Relaxed structures from a DFT study of HCl adsorbed on bare TiN(100)

They can include metastable forms and reference structures, such as a clean host or a free molecule. Learned potentials proposed many of the starting structures, and made any amorphous part.

A slab (ClHN52Ti52), relaxed in RPBE with the first 52 atoms held:
106
Lattice="10.896 0 0 0 10.896 0 0 0 23.2691" pbc="T T F"
N 0 0 5.058
Ti 2.095 0.419 5.058
N 4.191 0.838 5.058
Ti 6.286 1.258 5.058
N 8.382 1.676 5.058
Ti 10.477 2.095 5.058
N 1.676 2.514 5.058
Ti 3.772 2.934 5.058
N 5.867 3.353 5.058
Ti 7.962 3.772 5.058
N 10.057 4.191 5.058
Ti 1.258 4.61 5.058
N 3.353 5.029 5.058
Ti 5.448 5.448 5.058
N 7.543 5.867 5.058
Ti 9.639 6.286 5.058
N 0.838 6.706 5.058
Ti 2.934 7.124 5.058
N 5.029 7.543 5.058
Ti 7.124 7.962 5.058
N 9.22 8.382 5.058
Ti 0.419 8.801 5.058
N 2.514 9.22 5.058
Ti 4.61 9.639 5.058
N 6.706 10.057 5.058
Ti 8.801 10.477 5.058
Ti 0 0 7.195
N 2.095 0.419 7.195
Ti 4.191 0.838 7.195
N 6.286 1.258 7.195
Ti 8.382 1.676 7.195
N 10.477 2.095 7.195
Ti 1.676 2.514 7.195
N 3.772 2.934 7.195
Ti 5.867 3.353 7.195
N 7.962 3.772 7.195
Ti 10.057 4.191 7.195
N 1.258 4.61 7.195
Ti 3.353 5.029 7.195
N 5.448 5.448 7.195
Ti 7.543 5.867 7.195
N 9.639 6.286 7.195
Ti 0.838 6.706 7.195
N 2.934 7.124 7.195
Ti 5.029 7.543 7.195
N 7.124 7.962 7.195
Ti 9.22 8.382 7.195
N 0.419 8.801 7.195
Ti 2.514 9.22 7.195
N 4.61 9.639 7.195
Ti 6.706 10.057 7.195
N 8.801 10.477 7.195
Ti 2.096 0.412 9.329
N 4.19 0.838 9.344
Ti 6.286 1.263 9.328
N 8.382 1.682 9.345
Ti 10.474 2.103 9.329
N 1.673 2.521 9.346
Ti 3.769 2.934 9.332
N 5.867 3.357 9.348
Ti 7.957 3.805 9.334
Ti 1.245 4.647 9.332
Ti 5.468 5.452 9.329
Ti 9.645 6.287 9.345
N 0.834 6.704 9.336
Ti 2.906 7.119 9.332
N 5.027 7.541 9.349
Ti 7.137 7.931 9.331
Ti 0.426 8.761 9.336
N 2.515 9.216 9.35
Ti 4.612 9.639 9.332
N 6.708 10.051 9.345
Ti 8.802 10.47 9.329
N 0.001 10.889 9.346
N 10.056 4.194 9.355
N 3.353 5.03 9.35
N 7.547 5.869 9.379
N 9.222 8.378 9.355
Ti -0.001 0.003 11.348
Ti 8.386 1.67 11.347
Ti 1.673 2.511 11.348
Ti 6.705 10.06 11.347
Ti 4.189 0.84 11.352
Ti 5.869 3.359 11.357
Ti 10.054 4.198 11.368
Ti 3.344 5.027 11.356
Ti 5.037 7.541 11.353
Ti 9.222 8.375 11.368
Ti 2.515 9.217 11.361
N 2.095 0.418 11.514
N 6.286 1.258 11.512
N 10.476 2.095 11.511
N 3.769 2.932 11.511
N 7.964 3.756 11.473
N 1.26 4.597 11.493
N 5.43 5.444 11.466
N 9.642 6.287 11.464
N 2.946 7.127 11.489
N 7.121 7.979 11.474
N 0.419 8.813 11.493
N 4.613 9.64 11.511
N 8.801 10.478 11.511
Ti 7.532 5.868 11.615
Ti 0.853 6.708 11.588
H 0.866 6.712 13.349
Cl 7.495 5.857 13.977
